Relaxed structures: amorphous Ge21Te51Se28

A learned potential made each cell by melting and quenching, and DFT then relaxed it at 0 K.

A cell of the glass, with its volume free (21 Ge, 28 Se and 51 Te atoms), relaxed in r2SCAN+rVV10:
100
Lattice="15.1036 0 0 0 15.1036 0 0 0 15.1036" pbc="T T T"
Ge 11.336 6.766 0.238
Te 0.922 10.743 0.344
Se 6.763 0.408 0.427
Ge 8.191 3.621 0.41
Te 3.022 12.404 0.553
Se 6.914 11.829 0.803
Se 5.91 4 0.97
Te 13.671 4.02 1.124
Se 10.418 10.478 1.269
Ge 10.745 12.853 1.254
Te 13.132 0.547 1.635
Se 3.463 1.281 1.977
Ge 5.756 1.899 2.02
Te 2.419 8.819 1.981
Ge 7.229 13.821 1.993
Te 9.966 2.911 2.127
Se 7.432 8.241 2.175
Se 12.904 13.128 2.193
Te 13.039 8.626 2.276
Ge 8.259 10.498 2.28
Te 3.496 6.039 2.362
Te 11.04 5.428 2.604
Te 0.246 7.148 2.612
Se 9.445 14.11 2.824
Se 2.345 12.907 3.065
Ge 3.565 14.799 3.738
Te 0.011 3.479 4.002
Te 0.237 0.74 4.184
Te 6.864 1.724 4.313
Se 3.73 4.289 4.276
Te 6.062 14.028 4.423
Se 7.632 5.313 4.463
Ge 7.252 7.649 4.5
Se 5.563 11.227 4.467
Te 12.637 9.932 4.737
Ge 7.898 10.966 4.666
Te 15.086 11.101 4.667
Ge 5.462 5.306 5.494
Te 11.351 0.803 5.606
Se 11.136 3.33 5.57
Se 5.167 7.669 5.651
Se 8.746 9.002 5.723
Se 1.488 9.363 5.746
Te 9.461 12.745 5.817
Te 2.459 0.637 5.883
Te 13.26 6.596 5.857
Ge 13.394 3.983 5.968
Se 2.222 5.582 7.237
Se 5.858 4.058 7.498
Se 13.666 13.617 7.658
Ge 12.634 0.601 7.887
Te 9.278 6.123 7.864
Ge 1.225 10.243 7.934
Te 4.963 14.16 7.87
Se 1.976 12.457 7.975
Te 14.264 2.674 8.057
Te 5.858 11.449 8.096
Te 11.899 6.999 8.223
Te 10.137 11.503 8.213
Se 14.001 9.794 8.33
Te 7.61 14.986 8.261
Ge 3.733 4.252 8.574
Te 9.991 3.086 9.186
Ge 7.965 12.463 9.23
Te 2.616 1.96 9.285
Ge 2.202 6.831 9.271
Se 2.779 9.11 9.346
Ge 0.394 13.859 9.312
Te 6.653 8.996 9.677
Te 10.954 0.524 9.884
Te 14.872 6.344 10.224
Ge 8.629 7.248 10.166
Se 3.898 5.706 10.477
Ge 13.785 10.299 10.634
Te 7.291 1.227 10.763
Se 7.326 5.472 11.128
Se 15.064 12.18 11.225
Te 11.316 4.288 11.347
Te 11.215 10.58 11.352
Te 10.905 7.755 11.488
Se 7.928 12.476 11.617
Ge 6.515 10.532 11.835
Te 3.4 1.9 11.899
Te 5.227 14.922 11.872
Te 14.615 8.289 12.151
Te 4.025 11.254 12.211
Te 0.518 4.213 12.269
Ge 9.01 4.555 12.507
Te 13.755 0.634 12.632
Te 3.479 8.588 12.746
Te 12.489 13.261 12.755
Se 8.387 2.445 13.42
Te 7.501 9.041 13.685
Se 12.684 5.15 14.068
Te 1.77 5.888 14.15
Te 10.209 14.051 14.135
Te 8.755 6.031 14.669
Te 0.089 0.105 14.922
Te 1.076 3.27 15.01
Te 5.007 8.382 15

A cell of the glass, with its volume free (21 Ge, 28 Se and 51 Te atoms), relaxed in r2SCAN+rVV10:
100
Lattice="15.144 0 0 0 15.144 0 0 0 15.144" pbc="T T T"
Te 2.1 14.199 0.319
Se 13.048 10.628 0.542
Ge 0.236 2.18 0.638
Te 15.131 4.768 1.037
Te 9.652 3.046 1.154
Te 1.256 11.579 1.186
Te 2.829 4.524 1.577
Ge 7.319 2.038 1.77
Te 2.345 7.314 2.18
Te 4.625 8.837 2.221
Te 7.607 14.651 2.413
Te 7.45 5.927 2.606
Ge 12.027 9.987 2.619
Ge 1.939 15.127 2.731
Te 12.583 7.456 2.764
Se 4.841 12.213 2.881
Se 0.189 1.541 2.981
Te 9.461 10.311 3.044
Te 11.039 1.678 3.134
Te 5.827 3.817 3.138
Te 12.633 13.498 3.253
Se 3.972 1.087 3.383
Ge 2.539 11.709 3.373
Ge 5.409 14.36 3.77
Te 12.798 3.769 4.112
Se 13.369 11.216 4.161
Se 1.528 13.59 4.52
Ge 4.146 9.038 4.828
Se 1.926 9.945 4.869
Te 0.184 5.722 4.996
Ge 11.642 7.381 5.193
Te 8.546 1.898 5.355
Te 2.02 3.7 5.505
Te 6.903 7.086 5.534
Se 4.368 6.785 5.588
Te 9.929 9.358 5.582
Te 10.85 4.945 5.711
Te 12.166 14.737 5.662
Se 5.453 10.471 6.261
Te 5.633 14.052 6.394
Te 9.546 14.646 6.402
Ge 2.849 15.053 6.659
Te 13.263 8.444 6.927
Te 6.408 1.503 7.143
Te 15.095 1.173 7.272
Se 2.183 12.96 7.828
Se 2.58 4.207 7.948
Te 14.773 6.34 7.888
Ge 7.368 7.754 8.068
Se 14.269 12.327 8.245
Te 2.007 9.37 8.445
Ge 4.529 9.758 8.38
Te 11.767 11.908 8.496
Se 9.282 6.418 8.613
Te 12.122 3.968 8.834
Ge 1.506 2.334 8.995
Te 8.27 10.018 8.991
Se 5.242 7.539 9.061
Ge 14.336 14.564 9.132
Te 9.812 2.453 9.158
Se 3.483 0.936 9.343
Se 6.108 4.261 9.44
Ge 8.449 4.549 9.824
Ge 2.454 13.956 9.942
Te 5.596 11.57 9.991
Te 12.13 0.17 10.207
Te 14.068 6.925 10.736
Ge 13.188 2.567 10.806
Te 8.916 12.919 10.888
Se 0.418 2.999 11.005
Te 2.625 6.328 11.036
Ge 11.266 11.823 11.042
Ge 2.498 9.115 11.09
Se 0.475 14.462 11.103
Se 6.441 0.995 11.355
Te 3.407 12.245 11.551
Te 8.156 8.851 11.68
Te 15.013 9.286 11.749
Te 5.659 3.48 11.806
Te 11.116 5.888 11.768
Se 11.315 9.637 12.063
Se 8.739 4.718 12.194
Se 5.8 8.788 12.657
Se 12.393 12.947 12.841
Te 4.76 6.453 12.927
Te 12.431 3.258 13.241
Te 1.092 5.66 13.408
Ge 8.607 13.158 13.46
Ge 7.018 0.522 13.59
Se 6.296 13.4 13.869
Ge 11.485 11.07 13.995
Se 9.347 0.187 14.093
Te 11.474 6.686 14.444
Te 1.166 8.172 14.407
Te 13.482 0.975 14.508
Te 8.988 7.84 14.722
Se 5.927 2.118 14.943
Te 7.404 5.619 14.916
Se 9.329 11.438 14.932
Se 2.429 1.923 15.032

A cell of the glass, with its volume free (21 Ge, 28 Se and 51 Te atoms), relaxed in r2SCAN+rVV10:
100
Lattice="15.032 0 0 0 15.032 0 0 0 15.032" pbc="T T T"
Se 3.95 2.936 0.005
Ge 4.418 8.216 0.11
Te 6.654 4.937 0.189
Te 11.08 4.581 0.332
Te 12.37 10.69 0.449
Se 6.127 13.112 0.437
Te 3.594 10.638 0.51
Te 14.516 4.491 0.57
Te 12.107 7.574 0.858
Te 8.986 6.24 1.132
Te 6.87 0.513 1.233
Te 10.334 2.106 1.34
Te 0.396 13.549 1.301
Te 14.828 1.818 1.421
Se 9.635 13.356 2.06
Te 5.944 7.69 2.186
Ge 4.113 3.059 2.363
Ge 10.937 11.4 2.521
Te 6.739 3.25 2.962
Se 9.588 9.442 2.967
Te 2.658 5.118 3.088
Te 1.421 9.785 3.149
Te 5.615 10.374 3.24
Te 1.997 12.482 3.328
Te 3.126 0.918 3.439
Ge 5.608 0.111 3.496
Te 12.129 7.327 3.606
Te 12.941 0.7 3.889
Te 14.245 5.559 3.945
Se 12.394 11.765 4.35
Ge 7.94 10.257 4.495
Se 5.602 13.003 4.456
Te 10.803 2.832 4.639
Se 6.656 1.626 5.017
Te 4.314 6.271 4.963
Se 8.542 12.37 5.412
Te 15.01 9.442 5.524
Te 14.538 1.721 5.858
Ge 10.784 11.899 6.096
Ge 3.784 13.474 6.221
Ge 12.675 3.474 6.323
Te 7.222 8.257 6.267
Se 3.572 11.004 6.394
Te 8.934 4.151 6.48
Te 13.575 5.889 6.679
Se 0.291 13.282 6.692
Ge 1.324 11.111 7.019
Se 3.704 1.883 7.263
Te 3.165 5.264 7.275
Se 10.609 9.878 7.327
Se 11.61 13.752 7.337
Te 9.525 6.543 7.648
Se 5.527 13.499 8.015
Te 1.833 7.547 8.207
Te 6.386 9.656 8.46
Te 12.874 10.043 8.567
Ge 5.199 0.642 8.713
Te 11.408 3 8.679
Ge 0.718 14.395 8.745
Ge 2.03 1.465 8.913
Se 7.354 1.64 9.031
Se 0.53 3.331 9.108
Te 6.101 5.213 9.427
Te 11.758 5.645 9.38
Se 8.416 12.702 9.355
Te 0.923 10.523 9.536
Ge 10.738 13.224 9.495
Ge 13.646 2.226 10.04
Se 13.831 14.899 10.117
Te 8.507 8.915 10.276
Te 2.252 12.928 10.263
Ge 8.193 14.847 10.306
Te 3.194 7.75 10.689
Se 10.503 0.206 10.789
Te 12.088 11.445 10.816
Te 3.673 0.836 10.877
Te 3.871 5.017 10.959
Te 8.158 5.349 11.357
Se 14.583 6.096 11.872
Se 5.887 11.329 12.127
Se 12.771 2.912 12.179
Se 6.731 15.016 12.186
Se 1.531 2.707 12.539
Ge 7.124 9.289 12.459
Te 10.8 7.903 12.635
Ge 1.309 7.453 12.741
Ge 14.68 4.027 13.048
Se 5.446 7.658 13.017
Te 2.628 10.774 12.966
Te 7.601 3.362 13.131
Te 0.076 9.723 13.059
Se 9.361 12.279 13.221
Ge 7.101 12.975 13.357
Se 10.004 0.877 14.136
Te 9.009 9.016 14.301
Te 2.107 14.203 14.278
Se 12.643 13.175 14.58
Ge 1.865 1.741 14.745
Ge 10.381 13.685 14.856
Te 2.33 6.565 15.004

A cell of the glass, with its volume free (21 Ge, 28 Se and 51 Te atoms), relaxed in r2SCAN+rVV10:
100
Lattice="14.9817 0 0 0 14.9817 0 0 0 14.9817" pbc="T T T"
Se 7.981 14.917 0.426
Te 4.887 3.184 0.623
Te 1.399 12.336 0.775
Se 11.746 1.178 1.005
Se 10.564 12.284 0.955
Te 3.008 7.02 1.093
Se 0.446 6.471 1.227
Se 5.808 8.343 1.385
Te 12.396 10.266 1.358
Te 8.243 7.561 1.527
Ge 9.562 1.01 1.842
Se 0.104 2.552 1.851
Se 12.187 5.157 1.938
Se 2.73 0.205 2.354
Te 14.742 8.735 2.405
Se 8.647 3.123 2.476
Te 3.858 4.879 2.582
Ge 9.844 12.55 3.141
Te 7.397 11.384 3.238
Ge 13.688 3.837 3.259
Se 11.02 9.337 3.299
Ge 0.669 0.81 3.399
Ge 10.549 4.181 3.438
Te 3.062 11.183 3.567
Te 13.913 13.983 3.772
Se 9.55 14.81 3.9
Ge 3.629 13.709 4.025
Te 6.245 14.058 4.003
Te 7.141 5.748 4.182
Te 5.54 1.947 4.446
Se 12.054 2.709 4.574
Se 9.641 5.989 4.736
Te 0.237 5.216 4.854
Te 13.153 7.112 4.888
Te 0.633 11.22 4.908
Te 11.403 11.44 4.926
Te 8.29 10.042 5.577
Te 1.255 1.827 5.84
Te 5.92 8.731 6.019
Te 3.643 3.644 6.246
Te 1.704 8.936 6.299
Te 11.78 14.212 6.435
Te 2.702 14.439 6.356
Se 9.335 2.411 6.58
Ge 6.96 2.501 6.559
Te 6.329 5.071 6.832
Ge 14.352 8.115 7.001
Se 4.964 12.55 7.4
Te 14.117 13.6 7.771
Ge 5.449 10.245 8.044
Te 2.645 5.735 8.108
Te 13.127 10.166 8.11
Se 9.991 13.16 8.081
Te 8.982 8.363 8.503
Se 6.633 1.464 8.707
Ge 8.888 2.254 8.924
Ge 14.341 6.734 9.046
Se 11.969 6.384 9.285
Se 3.969 8.999 9.347
Te 0.439 4.371 9.36
Ge 3.83 13.124 9.434
Se 3.249 0.458 9.538
Ge 11.416 8.701 9.499
Te 1.673 11.701 9.45
Te 7.57 10.479 9.653
Se 8.887 4.455 9.918
Se 10.782 1.463 10.133
Ge 10.825 14.041 10.091
Te 4.656 5.579 10.214
Te 13.211 13.05 10.598
Te 0.378 8.423 10.78
Ge 5.882 8.339 10.86
Se 5.4 12.596 11.132
Te 3.971 3.181 11.412
Te 13.005 4.119 11.388
Te 1.68 0.073 11.62
Te 11.538 9.547 12.013
Te 9.232 13.18 11.99
Se 7.311 1.714 12.174
Ge 8.376 3.843 12.175
Te 1.547 11.433 12.232
Te 13.296 1.588 12.439
Te 1.55 6.527 12.372
Se 4.348 8.853 12.782
Ge 3.851 12.567 12.986
Te 6.705 5.661 13.063
Te 11.05 7.087 13.14
Ge 8.999 0.433 13.292
Te 8.211 9.9 13.397
Se 3.462 14.913 13.411
Te 12.503 13.128 13.501
Te 14.299 5.5 13.59
Ge 11.061 1.722 13.785
Se 10.088 3.917 13.848
Te 2.752 3.556 13.865
Ge 8.557 7.383 13.873
Ge 5.839 9.713 14.337
Te 14.84 14.297 14.358
Te 0.872 9.766 14.93
Se 5.112 11.912 14.927

A cell of the glass, with its volume free (21 Ge, 28 Se and 51 Te atoms), relaxed in r2SCAN+rVV10:
100
Lattice="14.9853 0 0 0 14.9853 0 0 0 14.9853" pbc="T T T"
Te 13.696 8.452 0.003
Te 5.453 10.557 0.004
Se 14.085 2.765 0.174
Te 9.074 3.296 0.165
Se 5.992 6.316 0.172
Se 0.414 6.572 0.417
Se 14.502 12.396 0.496
Se 2.13 0.618 0.597
Te 2.779 11.427 0.576
Se 8.41 12.42 0.613
Te 11.552 0.322 0.774
Se 2.895 4.156 0.883
Te 6.084 1.615 1.648
Ge 3.533 2.076 1.898
Ge 10.046 13.524 1.912
Te 7.956 5.679 1.959
Te 6.005 9.909 2.608
Ge 13.615 12.533 2.633
Ge 0.444 6.384 2.791
Te 11.275 11.42 2.889
Te 5.423 12.61 2.995
Se 13.053 14.928 3.082
Te 6.396 3.797 3.4
Te 10.862 7.777 3.42
Te 14.276 4.126 3.478
Se 2.66 6.624 3.645
Se 14.4 8.285 3.804
Se 9.08 14.676 3.799
Te 10.419 5.075 3.956
Te 1.503 14.284 4.174
Te 2.737 2.106 4.431
Se 0.055 11.957 4.434
Ge 11.232 0.028 4.814
Ge 1.524 8.287 4.903
Te 2.777 10.537 4.866
Te 8.473 11.774 5.42
Te 5.234 1.63 5.629
Se 11.263 2.152 5.742
Se 4.754 8.996 5.684
Te 5.865 12.734 5.674
Te 8.395 4.895 5.954
Te 10.795 8.738 5.982
Te 8.042 9.045 6.02
Ge 14.373 4.228 6.094
Se 12.045 13.371 6.339
Te 13.808 1.722 6.71
Te 2.251 13.921 6.802
Se 12.67 5.691 6.897
Te 5.269 3.962 7.052
Te 1.662 4.992 7.121
Te 1.195 7.652 7.395
Te 8.146 14.416 7.66
Te 1.666 1.411 7.911
Ge 4.681 9.208 8.079
Ge 10.564 13.595 8.257
Te 9.21 5.788 8.414
Te 14.435 12.11 8.454
Se 4.664 6.89 8.799
Se 2.949 10.68 8.779
Te 6.766 10.47 8.986
Ge 12.475 4.858 9.128
Te 10.293 11.121 9.127
Se 10.397 3.7 9.312
Se 7.907 1.28 9.448
Te 4.153 3.011 9.41
Ge 14.034 14.638 9.409
Se 13.457 8.577 9.533
Se 4.691 14.102 9.582
Se 14.195 3.309 9.781
Ge 12.741 10.842 9.901
Ge 4.738 11.745 9.971
Te 11.447 0.018 10.189
Te 6.308 4.102 10.854
Te 12.078 6.805 10.864
Ge 6.527 14.97 10.893
Ge 5.248 6.525 11.091
Te 1.16 6.715 11.166
Ge 0.11 4.392 11.708
Se 7.046 8.019 11.66
Se 7.764 13.103 11.761
Te 2.091 14.007 11.773
Ge 13.585 11.592 12.104
Te 0.672 10.074 12.233
Se 4.523 10.894 12.172
Te 14.324 14.17 12.163
Se 1.788 2.831 12.34
Te 9.916 10.144 12.5
Te 5.639 1.613 12.788
Te 3.297 6.812 12.839
Te 9.071 4.851 12.852
Ge 2.457 11.75 13.007
Te 13.007 4.295 13.371
Te 9.565 0.901 13.56
Ge 7.664 6.921 13.663
Ge 7.724 14.01 13.98
Te 12.058 11.334 14.195
Se 5.42 14.482 14.37
Ge 1.421 2.703 14.673
Te 11.454 6.78 14.684
Te 9.287 8.74 14.845

A cell of the glass, with its volume free (21 Ge, 28 Se and 51 Te atoms), relaxed in r2SCAN+rVV10:
100
Lattice="14.9594 0 0 0 14.9594 0 0 0 14.9594" pbc="T T T"
Te 11.023 5.234 0.625
Ge 8.452 4.714 0.78
Ge 2.082 7.57 0.846
Te 11.596 11.616 0.846
Te 14.472 8.041 1.087
Te 4.198 12.794 1.417
Se 8.045 2.439 1.454
Te 10.594 7.842 1.492
Se 7.756 10.609 1.623
Ge 3.108 1.894 2.063
Te 1.019 0.284 2.228
Te 13.739 12.418 2.494
Te 2.182 4.333 2.688
Te 7.749 6.379 2.684
Se 5.508 5.052 2.772
Ge 6.389 12.255 2.786
Te 3.485 8.171 2.973
Te 10.912 0.556 3.135
Ge 6.513 2.947 3.243
Se 7.771 14.145 3.288
Te 14.235 3.548 3.383
Ge 14.826 8.654 3.594
Te 1.876 10.313 3.579
Se 4.776 1.392 3.687
Te 9.965 4.25 4.268
Te 11.752 13.173 4.296
Se 12.85 9.415 4.608
Te 7.91 9.231 4.699
Te 11.646 7.072 4.782
Te 11.987 2.339 5.01
Ge 13.799 5.54 5.03
Se 0.744 6.916 5.008
Te 5.669 10.947 4.962
Te 3.859 13.654 5.28
Te 0.151 0.584 5.416
Te 7.801 3.052 5.511
Te 8.068 13.728 5.842
Te 5.023 6.628 6.02
Se 2.58 3.341 6.071
Te 1.504 12.992 6.556
Te 5.886 0.121 6.767
Ge 0.532 2.566 7.04
Te 9.285 9.938 6.996
Te 1.566 10.095 7.136
Te 13.565 4.359 7.342
Ge 3.539 5.018 7.457
Se 8.166 6.161 7.628
Te 5.062 8.802 7.773
Te 13.444 12.163 8.074
Ge 7.581 8.38 8.308
Ge 12.752 9.298 8.305
Te 11.252 13.801 8.644
Se 1.817 6.038 8.73
Se 5.34 4.168 8.757
Te 9.761 1.829 8.926
Te 10.443 6.12 8.875
Te 8.384 12.409 8.927
Te 3.188 0.462 9.02
Te 5.53 11.839 9.139
Te 0.684 1.48 9.412
Ge 0.938 10.237 9.639
Se 11.034 10.119 9.931
Se 14.308 8.596 10.113
Ge 4.42 2.496 10.156
Se 14.884 12.361 10.185
Te 8.147 3.522 10.572
Ge 10.038 8.096 10.561
Se 7.73 8.549 10.654
Ge 2.759 5.676 10.868
Te 13.055 3.674 11.038
Ge 11.236 1.791 11.076
Se 2.736 10.463 11.2
Se 6.381 1.776 11.349
Se 4.662 7 11.336
Se 8.247 13.616 11.273
Ge 6.093 12.668 11.511
Se 2.955 3.51 11.762
Se 12.082 14.618 11.882
Se 1.186 6.784 12.303
Ge 2.967 8.388 12.302
Se 4.421 14.192 12.308
Se 10.817 7.144 12.589
Te 14.628 2.25 12.874
Te 9.56 2.34 12.993
Se 5.933 10.9 13.104
Se 9.706 10.752 13.387
Te 13.154 11.448 13.459
Te 6.963 5.12 13.633
Te 6.923 7.806 14.118
Ge 9.492 8.424 14.092
Te 11.427 0.359 14.256
Se 3.408 9.056 14.514
Ge 7.721 11.643 14.469
Te 1.409 14.428 14.465
Te 0.642 11.758 14.6
Te 7.761 14.241 14.638
Ge 5.137 14.454 14.598
Te 4.303 2.011 14.711
Se 13.241 2.168 14.942
Te 2.145 5.111 14.958
